Relaxed structures: Cmce Bi2TeO6(010) on P4/nmm SnO(001)

1 cell of Bi2TeO6(010) on 2 of SnO(001), with [001] along [110]; the film is strained by +0.1% and −0.1% in the plane and +0.1% along its normal. The learned potential PET-MAD placed the film on the substrate, for up to three pairs of terminations. DFT then relaxed up to 6 Å on each side of the interface, with the rest of the substrate held and the rest of the film rigid, and the same atoms of each slab alone.

The interface (12 Bi, 56 O, 20 Sn and 6 Te atoms), relaxed in r2SCAN+rVV10:
94
Lattice="3.7972 3.7972 0 -3.7972 3.7972 0 0 0 61.44" pbc="T T F"
Sn -0.005 1.901 6.637
Sn -0.005 5.698 6.637
O 1.893 1.902 7.799
O -0.006 3.801 7.799
O 3.792 3.801 7.799
O 1.893 5.699 7.799
Sn -1.903 3.8 8.951
Sn 1.894 3.801 8.951
Sn 0 1.899 11.542
Sn 0 5.696 11.542
O 0 0 12.694
O -1.899 1.899 12.694
O 1.899 1.899 12.694
O 0 3.797 12.694
Sn -1.899 3.797 13.846
Sn 1.899 3.797 13.846
Sn 0 1.899 16.313
Sn 0 5.696 16.313
O 0 0 17.465
O -1.899 1.899 17.465
O 1.899 1.899 17.465
O 0 3.797 17.465
Sn -1.899 3.797 18.616
Sn 1.899 3.797 18.616
Sn 0 1.899 21.084
Sn 0 5.696 21.084
O 0 0 22.236
O -1.899 1.899 22.236
O 1.899 1.899 22.236
O 0 3.797 22.236
Sn -1.899 3.797 23.387
Sn 1.899 3.797 23.387
Sn -0.037 1.833 25.972
Sn 0.032 5.759 25.95
O -0.02 3.82 26.981
O 1.914 1.914 27.148
O -3.679 3.794 27.073
O 1.883 5.699 27.208
Sn -1.871 3.801 28.087
Sn 1.583 3.657 28.477
O -0.423 3.375 29.489
O -2.633 4.69 29.751
Bi -0.894 5.322 30.957
Bi -0.519 1.744 31.303
O 1.293 2.678 31.679
O -1.313 3.719 32.221
O -0.042 0.48 33.201
O 1.162 5.694 33.478
Te 1.427 3.598 34.093
Te -2.24 3.66 34.061
O -1.709 5.471 34.409
O -0.426 3.151 34.619
O -2.687 3.43 35.896
O 1.756 3.928 35.901
Bi -0.495 1.728 36.922
Bi -0.414 5.607 36.921
O 1.44 1.773 38.225
O -0.45 3.667 38.231
O 3.341 3.668 38.193
O 1.443 5.564 38.188
Bi 1.405 3.625 39.501
Bi -2.317 3.712 39.497
O -0.13 2.017 40.519
O -0.77 5.311 40.524
O 3.293 3.676 41.925
O 1.444 5.621 41.864
Te -0.457 1.779 42.337
Te -0.455 5.575 42.34
O 1.442 1.726 42.812
O -0.408 3.677 42.754
O -0.788 1.532 44.154
O -0.142 5.827 44.159
Bi -2.394 3.627 45.179
Bi 1.484 3.708 45.178
O 3.342 3.665 46.446
O 1.443 5.567 46.45
O 1.448 1.769 46.488
O -0.458 3.671 46.483
Bi -0.419 1.813 47.754
Bi -0.494 5.523 47.758
O 1.128 3.413 48.782
O -2.029 3.915 48.776
O 3.322 4.019 50.123
O 1.083 5.591 50.159
Te -2.378 3.687 50.61
Te 1.421 3.702 50.614
O 1.763 1.806 51.088
O -0.489 3.354 51.13
O -2.869 3.385 52.417
O 1.749 4.17 52.421
Bi -0.503 1.395 53.691
Bi -0.068 5.63 53.689
O 3.047 3.456 54.745
O 1.668 5.878 54.741

The strained slab of Cmce Bi2TeO6(010) alone (12 Bi, 36 O and 6 Te atoms), relaxed in r2SCAN+rVV10:
54
Lattice="3.7972 3.7972 0 -3.7972 3.7972 0 0 0 38.4" pbc="T T F"
O 1.199 1.479 6.827
O -0.175 3.905 6.82
Bi -0.438 2.171 7.852
Bi -0.863 5.536 7.856
O 1.126 3.17 9.144
O -1.842 3.961 9.142
O 3.371 3.978 10.428
O 1.132 5.536 10.474
Te 1.458 3.642 10.938
Te -2.335 3.66 10.936
O -0.443 3.342 11.425
O -2.015 5.551 11.388
O -2.687 3.43 12.759
O 1.756 3.928 12.764
Bi -0.495 1.728 13.785
Bi -0.415 5.606 13.784
O 1.44 1.772 15.088
O -0.451 3.667 15.093
O 3.341 3.668 15.055
O 1.443 5.563 15.051
Bi 1.405 3.624 16.364
Bi -2.317 3.711 16.36
O -0.13 2.016 17.382
O -0.771 5.311 17.387
O 1.444 5.62 18.727
O 3.293 3.676 18.788
Te -0.457 1.778 19.2
Te -0.456 5.575 19.203
O -0.409 3.677 19.616
O 1.442 1.726 19.674
O -0.789 1.531 21.017
O -0.142 5.826 21.022
Bi -2.394 3.626 22.042
Bi 1.484 3.708 22.041
O -0.458 3.671 23.345
O 3.341 3.665 23.308
O 1.443 5.566 23.313
O 1.448 1.768 23.351
Bi -0.419 1.812 24.617
Bi -0.494 5.523 24.621
O 1.128 3.412 25.645
O -2.029 3.915 25.639
O 3.322 4.019 26.986
O 1.083 5.59 27.022
Te -2.378 3.686 27.473
Te 1.42 3.701 27.477
O 1.763 1.806 27.951
O -0.49 3.353 27.993
O -2.869 3.385 29.28
O 1.749 4.169 29.284
Bi -0.503 1.394 30.554
Bi -0.068 5.629 30.552
O 3.046 3.456 31.608
O 1.668 5.877 31.604
